Relaxed structures: F-43m YNiBi(110) on C2/c Y2SiO5(20-1)

4 cells of YNiBi(110) on 2 of Y2SiO5(20-1), with [001] along [010]; the film is strained by +4.3% and −1.7% in the plane and −0.4% along its normal. The learned potential PET-MAD placed the film on the substrate, for up to three pairs of terminations. DFT then relaxed up to 6 Å on each side of the interface, with the rest of the substrate held and the rest of the film rigid, and the same atoms of each slab alone.

The interface (40 Bi, 40 Ni, 120 O, 24 Si and 88 Y atoms), relaxed in r2SCAN+rVV10:
312
Lattice="6.704 0 0 0 17.875 0 0 0 56" pbc="T T F"
O 3.131 0.918 6.567
O 6.483 9.856 6.567
O 0.349 5.807 7.119
O 3.701 14.744 7.119
Y 4.958 5.235 7.505
O 4.934 7.508 7.523
Y 1.606 14.172 7.505
O 1.582 16.445 7.523
O 3.585 3.387 7.601
O 0.233 12.325 7.601
Si 2.755 1.951 7.719
Y 0.362 7.988 7.695
Si 6.107 10.889 7.719
Y 3.714 16.925 7.695
O 2.525 8.719 7.942
O 5.877 17.656 7.942
O 1.224 2.347 8.191
O 4.576 11.284 8.191
O 3.182 6.132 8.537
Si 3.66 7.705 8.515
O 6.534 15.07 8.537
Si 0.308 16.643 8.515
Y 5.622 1.935 8.586
Y 2.27 10.873 8.586
Y 1.448 4.76 8.674
Y 4.8 13.697 8.674
O 3.427 1.187 9.05
O 0.075 10.125 9.05
O 5.942 4.146 9.055
O 2.59 13.084 9.055
O 0.807 6.858 9.671
O 4.159 15.795 9.671
O 4.192 8.215 9.958
O 0.84 17.152 9.958
O 6.092 1.834 10.62
O 2.74 10.772 10.62
Y 1.714 1.258 10.764
Y 5.066 10.195 10.764
O 1.453 3.858 10.944
O 4.805 12.796 10.944
Si 0.591 7.222 11.224
Si 3.943 16.159 11.224
Y 5.89 4.036 11.29
Y 2.538 12.974 11.29
O 3.839 4.965 11.392
O 0.487 13.903 11.392
O 6.633 8.68 11.5
O 3.281 17.618 11.5
O 3.361 2.421 11.847
O 0.009 11.358 11.847
O 6.266 6.15 11.878
O 2.914 15.087 11.878
Si 2.741 3.924 11.981
Y 4.201 7.116 11.966
Si 6.093 12.862 11.981
Y 0.849 16.053 11.966
O 1.938 7.293 12.176
O 5.29 16.231 12.176
Y 5.062 0.92 12.368
Y 1.71 9.857 12.368
O 0.649 0.375 12.576
O 4.001 9.313 12.576
O 5.722 2.968 13.241
O 2.37 11.906 13.241
O 2.37 4.363 13.488
O 5.722 13.301 13.488
O 4.001 6.956 14.153
O 0.649 15.894 14.153
Y 1.71 6.412 14.361
Y 5.062 15.349 14.361
O 5.29 0.038 14.553
O 1.938 8.976 14.553
Si 6.093 3.407 14.749
Si 2.741 12.345 14.749
Y 0.849 0.216 14.764
Y 4.201 9.153 14.764
O 2.914 1.182 14.852
O 0.009 4.911 14.882
O 6.266 10.119 14.852
O 3.361 13.848 14.882
O 0.438 2.356 15.417
O 6.695 7.564 15.387
O 3.79 11.293 15.417
O 3.344 16.502 15.387
Si 3.963 0.131 15.52
Y 2.503 3.322 15.505
Si 0.611 9.068 15.52
Y 5.855 12.259 15.505
O 4.766 3.5 15.715
O 1.414 12.437 15.715
Y 4.994 6.064 15.907
Y 1.642 15.001 15.907
O 2.703 5.519 16.116
O 6.055 14.457 16.116
O 4.334 8.112 16.78
O 0.982 17.049 16.78
O 4.334 0.57 17.028
O 0.982 9.507 17.028
O 2.703 3.162 17.693
O 6.055 12.1 17.693
Y 4.994 2.618 17.901
Y 1.642 11.555 17.901
O 4.766 5.182 18.093
O 1.414 14.119 18.093
Y 2.503 5.36 18.303
Si 3.963 8.551 18.288
Y 5.855 14.297 18.303
Si 0.611 17.488 18.288
O 6.695 1.117 18.421
O 0.438 6.325 18.391
O 3.344 10.054 18.421
O 3.79 15.263 18.391
O 0.009 3.771 18.926
O 3.361 12.708 18.926
O 2.914 7.5 18.956
Y 0.849 8.466 19.044
O 6.266 16.437 18.956
Y 4.201 17.403 19.044
Si 6.093 5.274 19.059
Si 2.741 14.212 19.059
O 5.29 8.643 19.255
O 1.938 17.581 19.255
Y 1.71 2.27 19.447
Y 5.062 11.207 19.447
O 4.001 1.725 19.655
O 0.649 10.663 19.655
O 2.37 4.318 20.32
O 5.722 13.255 20.32
O 5.722 5.713 20.567
O 2.37 14.651 20.567
O 0.649 8.306 21.232
O 4.001 17.244 21.232
Y 5.062 7.761 21.44
Y 1.71 16.699 21.44
O 1.938 1.388 21.632
O 5.29 10.326 21.632
Y 4.212 1.571 21.834
Si 2.76 4.761 21.823
Y 0.84 10.517 21.834
Si 6.064 13.685 21.828
O 2.902 11.48 21.916
O 6.28 2.531 21.985
O 3.361 6.273 21.953
O 0.02 15.165 21.982
O 3.379 8.91 22.443
O 3.837 3.731 22.472
O 0.378 12.626 22.536
O 6.699 17.84 22.452
Si 0.627 1.46 22.629
Y 5.902 4.675 22.609
Si 3.952 10.429 22.579
Y 2.436 13.631 22.595
O 4.704 13.792 22.739
O 1.452 4.833 22.817
Y 1.671 7.436 22.979
Y 4.98 16.331 22.962
O 2.647 15.822 23.212
O 6.091 6.87 23.255
O 4.345 0.475 23.818
O 1.178 9.527 23.822
O 1 1.861 24.146
O 4.324 10.901 24.082
O 6.127 4.533 24.84
O 2.632 13.482 24.789
Y 4.972 12.962 24.908
Y 1.746 3.931 25.018
O 4.705 15.383 25.034
O 1.575 6.52 25.2
Si 3.972 0.994 25.284
O 3.489 2.541 25.284
Si 0.796 9.899 25.347
Y 5.974 6.704 25.441
Y 2.381 15.639 25.401
O 3.952 7.722 25.527
O 6.667 11.317 25.499
O 0.297 16.613 25.534
O 6.411 8.803 25.814
O 0.011 14.073 25.903
O 2.918 17.843 26.008
Y 4.473 9.979 26.085
Si 5.953 15.513 26.108
Y 0.793 0.821 26.24
Si 2.87 6.709 26.187
O 5.226 1.062 26.342
O 3.462 5.161 26.314
O 2.15 10.111 26.271
Y 5.253 3.404 26.476
Y 1.659 12.465 26.517
O 0.766 2.949 26.663
O 4.005 12.281 26.815
O 5.152 15.728 27.502
O 2.575 7.175 27.704
Y 4.013 17.562 28.256
Y 4.099 13.891 28.501
Ni 1.388 2.751 28.611
Ni 1.992 15.703 28.706
Y 2.924 5.064 28.809
Bi 6.275 4.966 28.913
Bi 6.089 9.242 28.943
Y 2.709 9.11 28.975
Bi 0.443 0.194 29.193
Ni 1.05 7.103 29.219
Ni 1.173 11.292 29.197
Bi 0.467 13.723 29.253
Bi 3.143 2.492 30.799
Bi 3.276 15.934 31.043
Ni 4.847 0.292 31.064
Y 6.476 2.595 31.065
Ni 4.595 4.788 31.108
Bi 3.062 11.532 31.099
Ni 4.536 9.251 31.187
Ni 4.837 13.725 31.222
Y 6.553 15.934 31.243
Bi 2.892 7.014 31.269
Y 6.221 7.055 31.277
Y 6.324 11.429 31.268
Y 3.108 0.35 33.303
Bi 6.429 0.343 33.407
Ni 1.374 2.53 33.382
Y 3.033 4.71 33.379
Bi 6.372 4.757 33.418
Y 3.1 13.737 33.396
Ni 1.338 6.997 33.483
Y 3.001 9.275 33.452
Bi 6.366 9.25 33.482
Ni 1.382 11.508 33.462
Bi 6.449 13.721 33.472
Ni 1.442 15.982 33.455
Ni 4.733 0.315 35.684
Bi 3.056 2.548 35.683
Y 6.411 2.549 35.684
Ni 4.733 4.784 35.684
Bi 3.056 7.017 35.683
Y 6.411 7.018 35.684
Ni 4.733 9.252 35.684
Bi 3.056 11.486 35.683
Y 6.411 11.487 35.684
Ni 4.733 13.721 35.684
Bi 3.056 15.955 35.683
Y 6.411 15.956 35.684
Y 3.059 0.315 37.949
Bi 6.408 0.314 37.948
Ni 1.381 2.549 37.949
Y 3.059 4.784 37.949
Bi 6.408 4.783 37.948
Ni 1.381 7.018 37.949
Y 3.059 9.252 37.949
Bi 6.408 9.252 37.948
Ni 1.381 11.487 37.949
Y 3.059 13.721 37.949
Bi 6.408 13.72 37.948
Ni 1.381 15.956 37.949
Ni 4.733 0.315 40.213
Bi 3.056 2.548 40.212
Y 6.411 2.549 40.213
Ni 4.733 4.784 40.213
Bi 3.056 7.017 40.212
Y 6.411 7.018 40.213
Ni 4.733 9.252 40.213
Bi 3.056 11.486 40.212
Y 6.411 11.487 40.213
Ni 4.733 13.721 40.213
Bi 3.056 15.955 40.212
Y 6.411 15.956 40.213
Y 3.059 0.315 42.478
Bi 6.408 0.314 42.477
Ni 1.381 2.549 42.478
Y 3.059 4.784 42.478
Bi 6.408 4.783 42.477
Ni 1.381 7.018 42.478
Y 3.059 9.252 42.478
Bi 6.408 9.252 42.477
Ni 1.381 11.487 42.478
Y 3.059 13.721 42.478
Bi 6.408 13.72 42.477
Ni 1.381 15.956 42.478
Ni 4.733 0.315 44.742
Bi 3.056 2.548 44.741
Y 6.411 2.549 44.742
Ni 4.733 4.784 44.742
Bi 3.056 7.017 44.741
Y 6.411 7.018 44.742
Ni 4.733 9.252 44.742
Bi 3.056 11.486 44.741
Y 6.411 11.487 44.742
Ni 4.733 13.721 44.742
Bi 3.056 15.955 44.741
Y 6.411 15.956 44.742
Y 3.051 0.312 47.033
Bi 6.427 0.315 47.017
Y 3.051 4.781 47.033
Bi 6.427 4.784 47.017
Y 3.051 9.249 47.033
Bi 6.427 9.253 47.017
Y 3.051 13.718 47.033
Bi 6.427 13.722 47.017
Ni 1.374 2.546 47.056
Ni 1.374 7.015 47.056
Ni 1.374 11.484 47.056
Ni 1.374 15.952 47.056
Ni 4.683 0.312 49.066
Ni 4.683 4.781 49.066
Ni 4.683 9.249 49.066
Ni 4.683 13.718 49.066
Y 6.386 2.55 49.259
Y 6.386 7.019 49.259
Y 6.386 11.488 49.259
Y 6.386 15.957 49.259
Bi 3.117 2.546 49.408
Bi 3.117 7.015 49.408
Bi 3.117 11.484 49.408
Bi 3.117 15.953 49.408

The strained slab of F-43m YNiBi(110) alone (40 Bi, 40 Ni and 40 Y atoms), relaxed in r2SCAN+rVV10:
120
Lattice="6.704 0 0 0 17.875 0 0 0 34.56" pbc="T T F"
Bi 6.503 0.353 6.95
Bi 6.503 4.822 6.95
Bi 6.503 9.291 6.95
Bi 6.503 13.76 6.95
Y 3.096 0.353 7.148
Y 3.095 4.822 7.148
Y 3.095 9.291 7.148
Y 3.095 13.76 7.148
Ni 1.438 2.587 7.338
Ni 1.438 7.056 7.338
Ni 1.438 11.525 7.338
Ni 1.438 15.993 7.338
Ni 4.737 0.353 9.334
Y 6.473 2.588 9.327
Ni 4.737 4.822 9.334
Y 6.473 7.057 9.327
Ni 4.737 9.291 9.334
Y 6.473 11.525 9.327
Ni 4.737 13.76 9.334
Y 6.473 15.994 9.327
Bi 3.154 2.588 9.368
Bi 3.154 7.057 9.368
Bi 3.154 11.525 9.368
Bi 3.154 15.994 9.368
Y 3.118 0.353 11.62
Bi 6.472 0.354 11.61
Ni 1.453 2.588 11.637
Y 3.118 4.822 11.62
Bi 6.472 4.822 11.61
Ni 1.453 7.057 11.637
Y 3.118 9.291 11.62
Bi 6.472 9.291 11.61
Ni 1.453 11.525 11.637
Y 3.118 13.76 11.62
Bi 6.472 13.76 11.61
Ni 1.453 15.994 11.637
Ni 4.801 0.354 13.881
Bi 3.124 2.588 13.88
Y 6.479 2.589 13.881
Ni 4.801 4.823 13.881
Bi 3.124 7.056 13.88
Y 6.479 7.057 13.881
Ni 4.801 9.292 13.881
Bi 3.124 11.525 13.88
Y 6.479 11.526 13.881
Ni 4.801 13.761 13.881
Bi 3.124 15.994 13.88
Y 6.479 15.995 13.881
Y 3.127 0.354 16.145
Bi 6.476 0.353 16.144
Ni 1.449 2.589 16.145
Y 3.127 4.823 16.145
Bi 6.476 4.822 16.144
Ni 1.449 7.058 16.145
Y 3.127 9.292 16.145
Bi 6.476 9.291 16.144
Ni 1.449 11.526 16.145
Y 3.127 13.761 16.145
Bi 6.476 13.76 16.144
Ni 1.449 15.995 16.145
Ni 4.801 0.354 18.41
Bi 3.124 2.588 18.408
Y 6.479 2.589 18.41
Ni 4.801 4.823 18.41
Bi 3.124 7.056 18.408
Y 6.479 7.057 18.41
Ni 4.801 9.292 18.41
Bi 3.124 11.525 18.408
Y 6.479 11.526 18.41
Ni 4.801 13.761 18.41
Bi 3.124 15.994 18.408
Y 6.479 15.995 18.41
Y 3.127 0.354 20.674
Bi 6.476 0.353 20.673
Ni 1.449 2.589 20.674
Y 3.127 4.823 20.674
Bi 6.476 4.822 20.673
Ni 1.449 7.058 20.674
Y 3.127 9.292 20.674
Bi 6.476 9.291 20.673
Ni 1.449 11.526 20.674
Y 3.127 13.761 20.674
Bi 6.476 13.76 20.673
Ni 1.449 15.995 20.674
Ni 4.801 0.354 22.938
Bi 3.124 2.588 22.937
Y 6.479 2.589 22.938
Ni 4.801 4.823 22.938
Bi 3.124 7.056 22.937
Y 6.479 7.057 22.938
Ni 4.801 9.292 22.938
Bi 3.124 11.525 22.937
Y 6.479 11.526 22.938
Ni 4.801 13.761 22.938
Bi 3.124 15.994 22.937
Y 6.479 15.995 22.938
Y 3.119 0.351 25.229
Bi 6.495 0.355 25.213
Y 3.119 4.82 25.229
Bi 6.495 4.824 25.213
Y 3.119 9.289 25.229
Bi 6.495 9.292 25.213
Y 3.119 13.758 25.229
Bi 6.495 13.761 25.213
Ni 1.442 2.586 25.253
Ni 1.442 7.054 25.253
Ni 1.442 11.523 25.253
Ni 1.442 15.992 25.253
Ni 4.751 0.351 27.262
Ni 4.751 4.82 27.262
Ni 4.751 9.289 27.262
Ni 4.751 13.758 27.262
Y 6.454 2.59 27.455
Y 6.454 7.058 27.455
Y 6.454 11.527 27.455
Y 6.454 15.996 27.455
Bi 3.185 2.586 27.604
Bi 3.185 7.054 27.604
Bi 3.185 11.523 27.604
Bi 3.185 15.992 27.604
